Relaxed crystal structures

UGe3 (Pm-3m), no spin, relaxed in r2SCAN:
{"group": "Pm-3m", "cell": {"a": 4.182}, "sites": [["U", "1a", 0, 0, 0], ["Ge", "3c", 0, 0.5, 0.5]]}
